Relaxed structures: FrRbNaSb

In FrRbNaSb, every Rb atom was replaced by K or Cs. Each began in the structure of FrRbNaSb, and the atoms and the lattice relaxed within its symmetry.

FrRbNaSb (P-3m1), relaxed in PBEsol (our DFT code):
{"group": "P-3m1", "cell": {"a": 5.694, "c": 12.353}, "sites": [["Fr", "2d", "1/3", "2/3", 0.0976], ["Na", "2c", 0, 0, 0.2714], ["Rb", "2d", "1/3", "2/3", 0.4186], ["Sb", "2d", "1/3", "2/3", 0.7325]]}

FrRbNaSb (P-3m1), relaxed in r2SCAN (our DFT code):
{"group": "P-3m1", "cell": {"a": 5.751, "c": 12.664}, "sites": [["Fr", "2d", "1/3", "2/3", 0.0996], ["Na", "2c", 0, 0, 0.2741], ["Rb", "2d", "1/3", "2/3", 0.4192], ["Sb", "2d", "1/3", "2/3", 0.7294]]}

FrRbNaSb (P-3m1), relaxed in vdW-DF-cx (VASP):
{"group": "P-3m1", "cell": {"a": 5.74, "c": 12.231}, "sites": [["Fr", "2d", "1/3", "2/3", 0.0945], ["Na", "2c", 0, 0, 0.2698], ["Rb", "2d", "1/3", "2/3", 0.4185], ["Sb", "2d", "1/3", "2/3", 0.7345]]}

FrRbNaSb (P-3m1), relaxed in B1WC (VASP):
{"group": "P-3m1", "cell": {"a": 5.709, "c": 12.253}, "sites": [["Fr", "2d", "1/3", "2/3", 0.0955], ["Na", "2c", 0, 0, 0.27], ["Rb", "2d", "1/3", "2/3", 0.418], ["Sb", "2d", "1/3", "2/3", 0.7343]]}

FrKNaSb (P-3m1), relaxed in PBEsol (our DFT code):
{"group": "P-3m1", "cell": {"a": 5.632, "c": 12.141}, "sites": [["Fr", "2d", "1/3", "2/3", 0.1023], ["K", "2d", "1/3", "2/3", 0.4219], ["Na", "2c", 0, 0, 0.2868], ["Sb", "2d", "1/3", "2/3", 0.7224]]}

FrKNaSb (P-3m1), relaxed in r2SCAN (our DFT code):
{"group": "P-3m1", "cell": {"a": 5.677, "c": 12.488}, "sites": [["Fr", "2d", "1/3", "2/3", 0.1055], ["K", "2d", "1/3", "2/3", 0.4223], ["Na", "2c", 0, 0, 0.2902], ["Sb", "2d", "1/3", "2/3", 0.7175]]}

FrKNaSb (P-3m1), relaxed in vdW-DF-cx (VASP):
{"group": "P-3m1", "cell": {"a": 5.683, "c": 12.03}, "sites": [["Fr", "2d", "1/3", "2/3", 0.0986], ["K", "2d", "1/3", "2/3", 0.4216], ["Na", "2c", 0, 0, 0.284], ["Sb", "2d", "1/3", "2/3", 0.7253]]}

FrKNaSb (P-3m1), relaxed in B1WC (VASP):
{"group": "P-3m1", "cell": {"a": 5.648, "c": 12.066}, "sites": [["Fr", "2d", "1/3", "2/3", 0.1005], ["K", "2d", "1/3", "2/3", 0.4214], ["Na", "2c", 0, 0, 0.2849], ["Sb", "2d", "1/3", "2/3", 0.7245]]}

FrCsNaSb (P-3m1), relaxed in PBEsol (our DFT code):
{"group": "P-3m1", "cell": {"a": 5.724, "c": 12.695}, "sites": [["Cs", "2d", "1/3", "2/3", 0.415], ["Fr", "2d", "1/3", "2/3", 0.0941], ["Na", "2c", 0, 0, 0.257], ["Sb", "2d", "1/3", "2/3", 0.742]]}

FrCsNaSb (P-3m1), relaxed in r2SCAN (our DFT code):
{"group": "P-3m1", "cell": {"a": 5.797, "c": 13.055}, "sites": [["Cs", "2d", "1/3", "2/3", 0.4151], ["Fr", "2d", "1/3", "2/3", 0.0946], ["Na", "2c", 0, 0, 0.2581], ["Sb", "2d", "1/3", "2/3", 0.7414]]}

FrCsNaSb (P-3m1), relaxed in vdW-DF-cx (VASP):
{"group": "P-3m1", "cell": {"a": 5.769, "c": 12.577}, "sites": [["Cs", "2d", "1/3", "2/3", 0.4158], ["Fr", "2d", "1/3", "2/3", 0.0916], ["Na", "2c", 0, 0, 0.2562], ["Sb", "2d", "1/3", "2/3", 0.7435]]}

FrCsNaSb (P-3m1), relaxed in B1WC (VASP):
{"group": "P-3m1", "cell": {"a": 5.743, "c": 12.602}, "sites": [["Cs", "2d", "1/3", "2/3", 0.4148], ["Fr", "2d", "1/3", "2/3", 0.0926], ["Na", "2c", 0, 0, 0.2562], ["Sb", "2d", "1/3", "2/3", 0.7436]]}

FrKNaSb (P-3m1), held on the lattice of FrRbNaSb, relaxed in HSE06 (our DFT code):
{"group": "P-3m1", "cell": {"a": 5.732, "c": 12.932}, "sites": [["Fr", "2d", "1/3", "2/3", 0.1177], ["K", "2d", "1/3", "2/3", 0.4244], ["Na", "2c", 0, 0, 0.296], ["Sb", "2d", "1/3", "2/3", 0.712]]}

FrKNaSb (P-3m1), held on the lattice of FrRbNaSb, relaxed in PBEsol (our DFT code):
{"group": "P-3m1", "cell": {"a": 5.694, "c": 12.352}, "sites": [["Fr", "2d", "1/3", "2/3", 0.1066], ["K", "2d", "1/3", "2/3", 0.4225], ["Na", "2c", 0, 0, 0.2889], ["Sb", "2d", "1/3", "2/3", 0.72]]}

FrKNaSb (P-3m1), held on the lattice of FrRbNaSb, relaxed in r2SCAN (our DFT code):
{"group": "P-3m1", "cell": {"a": 5.748, "c": 12.699}, "sites": [["Fr", "2d", "1/3", "2/3", 0.1096], ["K", "2d", "1/3", "2/3", 0.4231], ["Na", "2c", 0, 0, 0.2929], ["Sb", "2d", "1/3", "2/3", 0.7151]]}

FrKNaSb (P-3m1), held on the lattice of FrRbNaSb, relaxed in vdW-DF-cx (VASP):
{"group": "P-3m1", "cell": {"a": 5.737, "c": 12.249}, "sites": [["Fr", "2d", "1/3", "2/3", 0.102], ["K", "2d", "1/3", "2/3", 0.4216], ["Na", "2c", 0, 0, 0.2855], ["Sb", "2d", "1/3", "2/3", 0.7232]]}

FrKNaSb (P-3m1), held on the lattice of FrRbNaSb, relaxed in B1WC (VASP):
{"group": "P-3m1", "cell": {"a": 5.705, "c": 12.277}, "sites": [["Fr", "2d", "1/3", "2/3", 0.1043], ["K", "2d", "1/3", "2/3", 0.4214], ["Na", "2c", 0, 0, 0.2865], ["Sb", "2d", "1/3", "2/3", 0.7224]]}
